Relaxed structures from a DFT study of a Si dangling bond (backed by two N and one O) near the interface of Si4O5N2 on Si(001)

They can include metastable forms and reference structures, such as a clean host or a free molecule. Learned potentials proposed many of the starting structures, and made any amorphous part.

A reaction's end (ClH5N22O54Si154), relaxed in HSE06:
236
Lattice="11.5491 0 0 0 11.5491 0 -0.5436 -0.5228 28.8671" pbc="T T T"
O 10.922 7.285 0.17
O 0.395 11.352 0.332
O 3.305 11.322 0.358
Si 10.304 11.42 0.526
Si 9.303 3.831 0.574
O 5.15 6.033 0.619
Si 2.196 3.563 0.664
Si 4.571 7.54 0.695
Si 4.945 11.257 0.651
Si 5.179 3.292 0.833
Si 9.483 7.444 1.012
Si 2.272 7.582 1.049
Si 1.846 11.352 1.146
Si 9.568 1.789 1.833
O 5.554 8.073 1.878
Si 1.799 5.519 2.048
Si 9.56 9.576 1.976
Si 5.483 1.468 2.147
Si 5.469 5.237 2.055
Si 1.844 1.832 2.246
Si 9.388 5.509 2.232
Si 5.537 9.666 2.311
Si 1.818 9.422 2.4
Si 7.586 1.721 3.273
Si 11.359 1.861 3.426
Si 7.397 5.599 3.424
Si 11.406 5.554 3.442
Si 7.624 9.649 3.402
Si 3.652 5.561 3.525
Si 11.339 9.453 3.532
Si 3.7 1.728 3.645
Si 3.69 9.568 3.756
Si 7.501 3.647 4.743
Si 7.503 7.605 4.711
Si 7.587 -0.066 4.825
Si 11.357 7.494 4.823
Si 11.366 11.449 4.792
Si 3.705 3.687 4.929
Si 11.381 3.702 4.873
Si 3.701 7.514 4.886
Si 3.645 11.45 5.063
Si 9.409 7.528 6.144
Si 9.481 -0.106 6.198
Si 1.751 3.683 6.244
Si 5.65 3.67 6.225
Si 9.416 3.698 6.171
Si 1.738 7.531 6.193
Si 5.646 7.553 6.191
Si 5.663 11.425 6.226
Si 1.669 11.434 6.258
Si 9.422 5.626 7.546
Si 1.713 9.474 7.535
Si 9.448 9.477 7.511
Si 1.729 1.779 7.612
Si 5.631 1.764 7.598
Si 9.458 1.791 7.575
Si 1.748 5.627 7.583
Si 5.652 5.625 7.558
Si 5.622 9.48 7.554
Si 3.682 1.75 8.919
Si 7.541 1.757 8.945
Si 3.701 5.631 8.919
Si 11.358 5.63 8.927
Si 3.652 9.495 8.869
Si 7.543 9.489 8.91
Si 11.362 9.485 8.9
Si 11.373 1.777 8.953
Si 7.537 5.628 8.953
Si -0.167 -0.161 10.304
Si 3.662 -0.169 10.281
Si 7.53 -0.161 10.32
Si -0.164 3.69 10.287
Si 3.685 3.673 10.258
Si 7.527 3.678 10.275
Si -0.168 7.588 10.267
Si 3.662 7.598 10.251
Si 7.537 7.583 10.279
Si 9.451 3.632 11.603
Si 1.774 3.656 11.637
Si 5.599 3.678 11.621
Si 9.471 7.609 11.62
Si 5.585 7.662 11.602
Si 1.766 -0.171 11.683
Si 5.568 -0.159 11.656
Si 9.467 -0.153 11.673
Si 1.75 7.562 11.651
Si 9.509 5.604 12.811
Si 5.538 5.69 12.827
Si 5.565 1.757 13.013
Si 9.45 1.757 13.05
Si 1.761 5.589 12.957
Si 1.745 1.752 13.06
Si 1.802 9.464 13.076
Si 5.615 9.525 13.101
Si 9.459 9.5 13.062
Si 7.537 5.754 13.981
Si -0.206 5.441 14.245
Si 3.702 5.672 14.298
Si -0.186 1.702 14.445
Si 7.486 1.721 14.372
Si 3.674 1.809 14.432
Si -0.151 9.419 14.399
Si 3.712 9.462 14.517
Si 7.563 9.638 14.488
Si 7.345 3.863 15.261
Si -0.126 7.363 15.531
Si 7.558 7.534 15.493
Si 3.614 3.808 15.735
Si -0.202 -0.245 15.821
Si 3.723 -0.102 15.814
Si -0.258 3.616 15.826
Si 3.736 7.474 15.854
Si 7.609 -0.014 16.051
Si 9.073 3.863 16.735
Si 5.632 4.444 16.765
Si 5.817 6.795 16.839
Si 9.472 7.081 16.762
Si 1.692 6.876 16.921
Si 1.734 0.188 17.019
H 1.716 1.688 17.006
Si 1.708 4.372 17.057
Si 5.563 -0.032 17.312
N 9.303 5.428 17.407
Si 9.649 -0.054 17.491
O 8.3 2.753 17.748
O 1.38 7.83 18.228
O 5.357 10.133 18.226
O 6.056 3.958 18.309
O 6.509 7.05 18.309
N 5.63 1.362 18.412
N 9.725 7.645 18.405
O 10.227 1.093 18.545
O 1.975 3.714 18.545
O 9.374 10.233 18.478
Si 6.9 2.598 18.581
Si 9.712 6.015 18.938
Si 1.83 -0.04 19.356
Si 9.334 8.93 19.437
O 11.143 5.477 19.458
N 3.545 -0.083 19.608
O 3.401 8.695 19.552
Si 4.412 9.964 19.56
Si 1.802 8.383 19.681
Si 4.527 1.339 19.782
Si 7.158 7.008 19.779
N 1.033 1.498 19.944
Si 10.859 1.321 20.042
Si 1.913 3.05 20.026
N 1.169 9.997 20.042
O 7.413 2.289 20.074
N 8.502 5.918 20.119
N 7.753 8.612 20.073
N 3.47 2.531 20.571
O 1.353 7.121 20.685
O 7.539 -0.325 20.825
Si 0.444 5.722 20.822
Cl 5.564 6.324 20.844
O 10.345 9.041 20.751
O 5.379 9.726 20.831
O 10.608 -0.001 20.925
O 10.14 2.497 20.902
O 1.317 4.31 20.966
Si 6.978 9.73 21.101
Si 7.043 1.177 21.215
Si -0.112 10.192 21.178
N 5.363 1.176 21.322
Si 9.008 5.664 21.739
N 10.745 5.892 22.033
H 2.905 0.519 22.083
Si 3.879 1.614 22.067
O 8.631 4.169 22.223
Si 9.241 2.678 22.264
O 7.98 1.664 22.436
O 8.089 6.721 22.555
O 7.29 9.283 22.636
O 0.539 10.355 22.668
O 5.647 7.462 23.444
Si 7.228 7.83 23.35
O 3.962 2.036 23.641
O 10.145 2.444 23.573
H 1.241 4.741 23.738
Si 10.951 6.18 23.726
O 10.796 7.76 24.088
Si 1.004 10.889 24.157
N 0.846 5.47 24.315
O 2.504 -0.052 24.366
H 7.058 4.407 24.351
O 3.232 8.102 24.376
O 9.632 5.557 24.455
O 0.039 0.55 24.604
Si 4.707 7.528 24.745
Si 3.585 1.041 24.913
Si 10.481 1.665 24.943
N 7.84 7.765 24.948
N 0.879 9.492 25.137
N 7.105 4.972 25.187
Si 8.381 6.102 25.333
O 4.904 0.258 25.434
O 4.601 6.042 25.419
Si 10.907 8.762 25.364
O 9.788 9.917 25.473
O 9.213 0.92 25.621
Si 2.192 8.506 25.57
N 5.376 8.63 25.877
O 11.015 2.772 25.981
Si 1.341 5.549 25.968
O 3.047 1.965 26.127
Si 7.058 8.84 26.07
N 7.27 10.56 26.057
Si 5.738 5.158 26.196
O 1.8 7.075 26.226
Si 8.9 11.022 26.274
O 2.47 4.47 26.392
Si 5.918 -0.079 26.672
O 10.892 7.911 26.732
O 2.948 9.371 26.692
N 5.098 3.687 26.813
Si 3.403 3.297 27.016
N -0.002 5.248 27.01
N 8.876 6.163 26.954
Si 4.443 9.111 27.217
O 6.466 1.306 27.309
Si -0.402 3.608 27.35
O 6.307 6.036 27.448
Si 10.464 6.51 27.434
O 7.465 8.385 27.579
Si 6.067 2.756 27.944
N 5.089 10.552 27.909
O 9.226 11.025 27.865
Si 7.64 6.8 27.964
O 0.707 2.841 28.226
O 9.869 3.576 28.303
O 4.368 7.91 28.275
O 7.419 3.428 28.515
H 1.219 7.288 28.555
N 3.182 2.996 28.73
